Relaxed surfaces of TaV3B6 (Amm2)

Miller indices refer to the conventional cell with roughly a = 3.0 Å, b = 3.1 Å, c = 18.9 Å. A slab's termination, or an adsorbate's site, needn't be the most stable one. Unless it was free, the lattice is the bulk crystal's, which may come from another functional.

A (113) slab (36 B, 6 Ta and 18 V atoms), relaxed in r2SCAN with the first 20 atoms held:
60
Lattice="4.3198 0 0 0.9882 9.911 0 0 0 26.1541" pbc="T T F"
B 3.393 1.142 11.531
B 3.332 8.198 11.686
Ta 1.233 1.909 11.796
B 2.282 5.415 11.866
V 1.172 9.024 11.972
V 4.442 6.232 12.148
B 3.332 9.821 12.247
V 3.393 3.565 12.369
B 2.282 7.039 12.428
B 1.233 4.184 12.583
B 1.294 0.437 13.572
B 1.233 7.492 13.727
Ta 3.454 1.204 13.837
B 4.503 4.709 13.907
V 3.393 8.318 14.012
V 2.343 5.526 14.189
B 1.233 9.115 14.288
V 1.294 2.859 14.409
B 4.503 6.334 14.468
B 3.454 3.478 14.623
B 3.282 2.664 7.416
Ta 1.089 3.334 7.654
B 3.289 9.607 7.696
B 2.221 1.356 7.914
B 2.186 6.798 7.885
V 0.065 0.54 8.023
B 2.136 8.452 8.14
V 4.282 7.674 8.226
V 3.236 4.954 8.342
B 1.066 5.604 8.345
B 1.184 1.875 9.447
B 1.136 8.905 9.629
Ta 3.332 2.622 9.729
B 4.38 6.106 9.805
V 3.27 9.729 9.969
B 0.135 0.628 10.202
V 2.212 6.936 10.156
V 1.164 4.258 10.308
B 4.392 7.745 10.394
B 3.329 4.895 10.55
B 4.518 9.633 15.654
B 3.447 6.795 15.769
Ta 1.362 0.48 15.917
B 2.392 4.009 15.929
V 1.31 7.604 16.022
V 4.559 4.824 16.176
V 3.502 2.15 16.424
B 3.458 8.418 16.379
B 2.384 5.636 16.517
B 1.325 2.791 16.656
B 1.39 6.081 17.998
V 3.554 6.863 17.952
B 2.456 8.937 17.952
Ta 4.594 9.698 17.968
V 2.467 4.089 18.105
B 4.625 3.295 18.186
B 1.358 7.71 18.334
V 1.433 1.472 18.383
B 4.551 4.942 18.439
B 3.546 2.023 18.632

A (017) slab (36 B, 6 Ta and 18 V atoms), relaxed in r2SCAN with the first 20 atoms held:
60
Lattice="3.011 0 0 0 14.3273 0 0 0 25.8302" pbc="T T F"
B 0 3.286 11.5
B 1.505 7.31 11.581
B 0 11.385 11.602
Ta 0 0.975 11.806
V 1.505 5.009 11.875
V 0 9.041 11.946
V 1.505 12.985 12.119
B 1.505 2.678 12.204
B 0 6.752 12.226
B 1.505 10.777 12.305
B 0 5.63 13.525
B 1.505 9.654 13.606
B 0 13.729 13.627
Ta 0 3.319 13.831
V 1.505 7.353 13.9
V 0 11.384 13.972
V 1.505 1.001 14.144
B 1.505 5.021 14.229
B 0 9.096 14.251
B 1.505 13.121 14.33
B 0 13.112 7.366
B 1.505 12.473 7.536
B 1.505 2.751 7.619
B 0 6.683 7.689
Ta 0 10.709 7.774
V 1.505 0.413 7.91
B 0 2.097 7.957
V 0 4.347 8.061
B 1.505 6.045 8.055
V 1.505 8.262 8.102
B 0 0.985 9.445
B 0 9.037 9.538
B 1.505 4.996 9.559
Ta 0 12.956 9.702
V 1.505 2.703 9.881
V 0 6.692 9.979
B 1.505 0.35 10.132
V 1.505 10.619 10.103
B 0 4.423 10.221
B 1.505 8.429 10.269
B 0 1.714 15.65
B 0 8.004 15.605
B 1.505 11.996 15.616
Ta 0 5.67 15.898
V 1.505 9.727 15.897
V 0 13.715 15.948
V 1.505 3.303 16.127
B 1.505 7.4 16.333
B 0 11.436 16.288
B 1.505 1.097 16.36
B 0 10.459 17.844
V 1.505 12.124 17.78
B 1.505 0.031 17.87
V 0 1.71 17.876
B 0 4.018 17.892
Ta 0 8.118 17.938
V 1.505 5.657 18.062
B 0 13.714 18.219
B 1.505 3.365 18.304
B 1.505 9.866 18.255

A (111) slab (30 B, 5 Ta and 15 V atoms), relaxed in r2SCAN with the first 17 atoms held:
50
Lattice="4.3198 0 0 -1.1105 9.4289 0 0 0 25.2233" pbc="T T F"
B 1.172 2.683 10.97
Ta 3.332 3.49 11.063
V 1.172 5.23 11.264
B 3.332 5.881 11.339
B -0.988 9.359 11.74
V 2.282 0.798 11.84
B 0.122 1.636 11.936
B 2.282 6.68 12.518
V 0.122 7.539 12.617
B 2.282 8.388 12.714
B 3.393 2.436 13.115
Ta 1.233 3.243 13.208
V 3.393 4.983 13.409
B 1.233 5.633 13.484
B 1.233 9.111 13.884
V 0.183 0.551 13.985
B 2.343 1.388 14.081
B 0.048 0.446 7.549
B 0.028 2.08 7.693
V 2.151 1.239 7.778
B 2.131 8.817 8.219
B 2.193 7.16 8.337
V -0.03 8.085 8.493
B 3.246 3.044 8.583
Ta 1.102 3.72 8.893
B 1.073 6.103 9.047
V 3.247 5.478 9.175
B 2.26 0.167 9.624
V 0.07 1.032 9.768
B 2.239 1.899 9.803
B 0.067 6.904 10.37
V 2.213 7.78 10.529
B 0.07 8.627 10.59
B 0.176 6.435 14.643
V 2.342 7.288 14.718
B 0.165 8.155 14.87
B 1.294 2.191 15.312
Ta 3.461 2.999 15.363
V 1.288 4.711 15.527
B 3.426 5.403 15.606
V 2.438 0.297 16.079
B -0.845 8.874 16.171
B 0.27 1.141 16.406
V 0.244 6.979 16.751
B 2.328 7.89 16.909
B 2.403 6.216 16.978
B 3.505 2.042 17.473
Ta 1.382 2.776 17.556
V 3.543 4.47 17.573
B 1.317 5.073 17.714

A (110) slab (60 B, 10 Ta and 30 V atoms), relaxed in r2SCAN:
100
Lattice="4.3198 0 0 0 18.7339 0 0 0 24.6156" pbc="T T F"
Ta 0.039 5.454 7.414
B 2.157 6.187 7.417
B 4.302 3.157 7.517
B 2.085 9.813 7.545
B 4.29 16.652 7.474
B 4.265 18.296 7.522
V 2.213 3.774 7.583
B 2.106 11.457 7.552
V 0.011 10.636 7.695
V 2.183 17.473 7.659
B 1.071 15.586 8.23
B 3.212 12.489 8.34
B 1.075 0.47 8.389
B 1.076 2.171 8.434
B 3.234 7.194 8.373
B 3.223 8.896 8.39
Ta 3.211 14.867 8.458
V 3.239 1.305 8.6
V 1.074 8.064 8.587
V 1.039 13.063 8.568
B 2.094 3.069 9.644
Ta 2.114 5.476 9.623
B 4.263 6.274 9.582
B 4.213 9.772 9.642
B 4.222 11.522 9.631
B 2.084 16.578 9.587
B 2.067 18.32 9.625
V 4.275 3.772 9.653
V 2.077 10.632 9.7
V 4.256 17.449 9.667
Ta 0.98 14.848 10.619
B 3.15 15.653 10.634
B 3.162 0.433 10.683
V 1.004 1.295 10.691
B 3.166 2.158 10.7
B 0.993 7.208 10.688
V 3.158 8.053 10.699
B 0.989 8.923 10.692
B 0.974 12.431 10.687
V 3.132 13.104 10.666
B 4.206 3.078 11.793
V 2.053 3.749 11.8
Ta 4.208 5.478 11.805
B 2.041 6.284 11.799
B 2.021 9.785 11.791
V 4.182 10.64 11.773
B 2.019 11.512 11.778
B 4.193 16.585 11.754
V 2.04 17.437 11.753
B 4.195 18.302 11.774
B 0.944 0.418 12.825
V 3.102 1.273 12.842
B 0.945 2.145 12.837
B 3.09 8.935 12.841
B 3.078 12.445 12.822
V 0.912 13.116 12.815
Ta 3.077 14.845 12.811
B 0.923 15.651 12.817
B 3.091 7.218 12.861
V 0.925 8.07 12.863
B 1.99 3.064 13.928
V 4.152 3.737 13.949
B 4.123 9.8 13.933
V 1.961 10.662 13.924
B 4.119 11.525 13.916
B 1.971 16.575 13.928
V 4.127 17.42 13.917
B 1.976 18.29 13.923
Ta 1.984 5.481 13.997
B 4.135 6.286 13.982
V 0.887 1.265 14.916
V 3.028 8.082 14.948
B 3.071 0.405 14.974
B 3.062 2.155 14.984
B 0.881 7.211 15.029
B 0.898 8.953 14.991
B 0.871 12.436 14.971
V 3.009 13.139 14.963
Ta 0.851 14.843 14.993
B 3.022 15.641 15.034
V 1.925 3.696 16.048
V 4.045 10.672 16.015
V 1.891 17.431 16.028
Ta 4.073 5.5 16.157
B 1.89 9.837 16.227
B 1.889 11.538 16.182
B 4.05 16.561 16.242
B 4.061 18.263 16.225
B 4.072 3.122 16.275
B 1.894 6.22 16.385
V 2.953 1.269 16.921
V 0.782 8.106 16.957
V 0.752 13.141 17.033
B 0.879 0.446 17.071
B 0.858 2.09 17.064
B 2.994 7.285 17.142
B 3.019 8.929 17.094
B 2.982 12.524 17.098
Ta 2.926 14.821 17.202
B 0.807 15.554 17.199

A (115) slab (36 B, 6 Ta and 18 V atoms), relaxed in r2SCAN with the first 22 atoms held:
60
Lattice="4.3198 0 0 -1.2328 10.8108 0 0 0 25.4594" pbc="T T F"
B 3.454 6.201 10.527
B 0.306 0.868 11.191
V 0.183 9.767 11.336
B 1.355 3.635 11.54
V 2.466 1.617 11.623
B 2.343 10.334 11.663
B 2.404 6.468 11.927
B 0.306 2.357 12.05
V 3.515 4.392 11.976
Ta 0.245 7.171 12.332
B 1.355 5.123 12.397
B 1.294 10.601 13.062
V 2.404 8.689 13.207
B 3.576 2.557 13.411
V 0.367 0.539 13.494
B 0.245 9.256 13.533
V 1.416 3.314 13.847
B 0.306 5.39 13.797
B 2.527 1.279 13.92
Ta 2.466 6.093 14.202
B 3.576 4.045 14.268
B -0.805 9.523 14.933
B 0.191 2.989 7.537
V 1.25 1.171 7.7
B 3.435 1.763 7.949
B 1.309 5.756 7.898
V 2.299 3.787 8.075
B 0.151 4.556 8.121
B 2.337 8.648 8.184
V 3.388 6.526 8.375
B 1.238 7.335 8.434
Ta 0.129 9.35 8.532
V 3.526 0.029 9.392
B 2.404 1.95 9.351
B 3.479 4.717 9.668
B 1.357 0.595 9.78
V 0.243 2.707 9.816
B 0.201 7.574 10.018
B 2.412 3.449 10.206
V 1.291 5.461 10.151
Ta 2.352 8.251 10.456
V 0.291 7.623 15.026
B 1.479 1.468 15.27
V 1.351 10.277 15.309
B 2.436 8.185 15.405
V 3.652 2.226 15.682
B 2.534 4.309 15.71
B 0.407 0.2 15.793
B 1.486 2.951 16.141
Ta 0.358 5.002 16.192
V 2.515 6.538 16.85
B 1.41 8.408 16.968
V -0.737 9.203 17.07
B 0.289 7.119 17.184
B 3.736 0.347 17.343
V 1.593 1.117 17.412
B 0.471 3.105 17.61
B 1.346 9.964 17.557
Ta 2.62 3.841 17.915
B 3.69 1.89 17.975
